Relaxed crystal structures

CuCrS2 (R3m), relaxed in PBEsol:
{"group": "R3m", "cell": {"a": 3.399, "c": 18.366}, "sites": [["Cr", "3a", 0, 0, 0], ["Cu", "3a", 0, 0, 0.1455], ["S", "3a", 0, 0, 0.2637], ["S", "3a", 0, 0, 0.7441]]}

Cu2FeGeS4 (P-4m2), relaxed in r2SCAN:
{"group": "P-4m2", "cell": {"a": 3.853, "c": 10.157}, "sites": [["Fe", "1a", 0, 0, 0], ["Ge", "1d", 0, 0, 0.5], ["Cu", "2f", 0.5, 0.5, 0.2434], ["S", "2g", 0, 0.5, 0.1217], ["S", "2g", 0, 0.5, 0.6315]]}

Cu2FeSiS4 (P-4m2), relaxed in r2SCAN:
{"group": "P-4m2", "cell": {"a": 3.786, "c": 10.04}, "sites": [["Fe", "1a", 0, 0, 0], ["Si", "1d", 0, 0, 0.5], ["Cu", "2f", 0.5, 0.5, 0.2503], ["S", "2g", 0, 0.5, 0.1262], ["S", "2g", 0, 0.5, 0.6168]]}

Cu2CoAlS4 (P-4m2), relaxed in r2SCAN:
{"group": "P-4m2", "cell": {"a": 3.668, "c": 10.644}, "sites": [["Co", "1a", 0, 0, 0], ["Al", "1d", 0, 0, 0.5], ["Cu", "2f", 0.5, 0.5, 0.2396], ["S", "2g", 0, 0.5, 0.119], ["S", "2g", 0, 0.5, 0.6254]]}

MnCuAsS (Cmcm), relaxed in r2SCAN:
{"group": "Cmcm", "cell": {"a": 4.124, "b": 20.36, "c": 3.706}, "sites": [["As", "4c", 0, 0.039, 0.25], ["Mn", "4c", 0, 0.6095, 0.25], ["S", "4c", 0, 0.3165, 0.25], ["Cu", "4c", 0, 0.7631, 0.25]]}

MnCuAsS (Cmcm), relaxed in r2SCAN:
{"group": "Cmcm", "cell": {"a": 4.18, "b": 19.068, "c": 3.729}, "sites": [["As", "4c", 0, 0.0416, 0.25], ["Cu", "4c", 0, 0.5984, 0.25], ["S", "4c", 0, 0.3205, 0.25], ["Mn", "4c", 0, 0.7625, 0.25]]}

CuMoS2 (Pc), relaxed in r2SCAN:
{"group": "Pc", "cell": {"a": 6.683, "b": 3.517, "c": 5.885, "beta": 106.5}, "sites": [["Cu", "2a", 0, 0.2262, 0], ["Mo", "2a", 0.4376, 0.1879, 0.1501], ["S", "2a", 0.1939, 0.28, 0.4012], ["S", "2a", 0.6597, 0.2894, 0.8878]]}

CuMoSe2 (Cm), relaxed in r2SCAN:
{"group": "Cm", "cell": {"a": 13.593, "b": 3.648, "c": 6.062, "beta": 97.51}, "sites": [["Cu", "2a", 0, 0, 0], ["Cu", "2a", 0.4708, 0, 0.381], ["Mo", "2a", 0.207, 0, 0.9529], ["Mo", "2a", 0.6977, 0, 0.5797], ["Se", "2a", 0.067, 0, 0.6357], ["Se", "2a", 0.2995, 0, 0.381], ["Se", "2a", 0.6037, 0, 0.1592], ["Se", "2a", 0.8293, 0, 0.9006]]}
